Relaxed structures: P213 RuSi(110) on F-43m AlP(110)

2 cells of RuSi(110) on 3 of AlP(110), with [1-10] along [1-1-2]; the film is strained by +0.7% and +0.7% in the plane and −0.4% along its normal. The learned potential PET-MAD placed the film on the substrate, for up to three pairs of terminations. DFT then relaxed up to 6 Å on each side of the interface, with the rest of the substrate held and the rest of the film rigid, and the same atoms of each slab alone.

The strained slab of P213 RuSi(110) alone (56 Ru and 56 Si atoms), relaxed in r2SCAN+rVV10:
112
Lattice="3.8633 5.4636 0 -7.7267 5.4636 0 0 0 35.84" pbc="T T F"
Si 2.379 3.439 6.705
Si -1.484 6.171 6.705
Ru 0.089 4.234 7.249
Ru -3.774 6.966 7.249
Si 0.046 1.836 7.319
Si -3.817 4.568 7.319
Ru -2.236 2.785 7.99
Ru -6.099 5.517 7.99
Ru 2.601 5.439 8.11
Ru -1.262 8.171 8.11
Si 0.388 6.303 8.614
Si -3.476 9.035 8.614
Ru -1.907 5.467 8.924
Ru -5.77 8.198 8.924
Si -0.512 3.582 9.422
Si -4.375 6.314 9.422
Si 0.399 0.81 9.868
Si -3.465 3.542 9.868
Ru -1.886 1.435 10.475
Ru -5.749 4.167 10.475
Si 2.035 4.53 10.484
Si -1.828 7.262 10.484
Ru -0.4 5.484 11.306
Ru -4.263 8.216 11.306
Ru 0.553 2.753 11.366
Ru -3.31 5.485 11.366
Ru -3.839 2.754 12.132
Si -1.594 3.554 12.129
Ru -7.703 5.486 12.132
Si -5.457 6.286 12.129
Si 1.359 6.281 12.708
Si -2.504 9.012 12.708
Si 2.332 3.557 13.212
Si -1.531 6.289 13.212
Si 0.053 1.78 13.787
Ru 0.057 4.167 13.785
Si -3.81 4.512 13.787
Ru -3.806 6.899 13.785
Ru -2.346 2.757 14.584
Ru -6.209 5.489 14.584
Ru 2.488 5.492 14.646
Ru -1.376 8.223 14.646
Ru -1.908 5.486 15.442
Si 0.338 6.286 15.44
Ru -5.771 8.217 15.442
Si -3.526 9.018 15.44
Si -0.572 3.549 16.019
Si -4.436 6.281 16.019
Si 0.4 0.825 16.522
Si -3.463 3.557 16.522
Ru -1.874 1.436 17.096
Ru -5.737 4.167 17.096
Si 1.985 4.512 17.098
Si -1.878 7.244 17.098
Ru -0.414 5.489 17.895
Ru -4.278 8.22 17.895
Ru 0.556 2.76 17.957
Ru -3.307 5.492 17.957
Ru -3.839 2.754 18.753
Si -1.594 3.554 18.751
Ru -7.703 5.486 18.753
Si -5.457 6.286 18.751
Si 1.359 6.281 19.329
Si -2.504 9.012 19.329
Si 2.332 3.557 19.833
Si -1.531 6.289 19.833
Si 0.053 1.78 20.409
Ru 0.057 4.167 20.407
Si -3.81 4.512 20.409
Ru -3.806 6.899 20.407
Ru -2.346 2.757 21.205
Ru -6.209 5.489 21.205
Ru 2.488 5.492 21.268
Ru -1.376 8.223 21.268
Ru -1.908 5.486 22.064
Si 0.338 6.286 22.062
Ru -5.771 8.217 22.064
Si -3.526 9.018 22.062
Si -0.572 3.549 22.64
Si -4.436 6.281 22.64
Si 0.4 0.825 23.144
Si -3.463 3.557 23.144
Ru -1.874 1.436 23.718
Ru -5.737 4.167 23.718
Si 1.985 4.512 23.72
Si -1.878 7.244 23.72
Ru -0.404 5.482 24.486
Ru -4.267 8.213 24.486
Ru 0.558 2.744 24.561
Ru -3.305 5.476 24.561
Ru 0.006 0.031 25.371
Ru -3.857 2.763 25.371
Si -1.598 3.5 25.372
Si -5.461 6.231 25.372
Si 1.404 6.299 25.957
Si -2.459 9.031 25.957
Si 2.3 3.478 26.408
Si -1.563 6.21 26.408
Ru 0.086 4.204 26.932
Ru -3.777 6.936 26.932
Si 0.044 1.714 27.215
Si -3.819 4.446 27.215
Ru -2.25 2.669 27.743
Ru -6.113 5.401 27.743
Ru 2.489 5.35 27.869
Ru -1.374 8.082 27.869
Si 0.26 6.259 28.442
Si -3.604 8.991 28.442
Ru 1.847 2.68 28.604
Ru -2.016 5.412 28.604
Si -0.458 3.568 29.125
Si -4.321 6.299 29.125
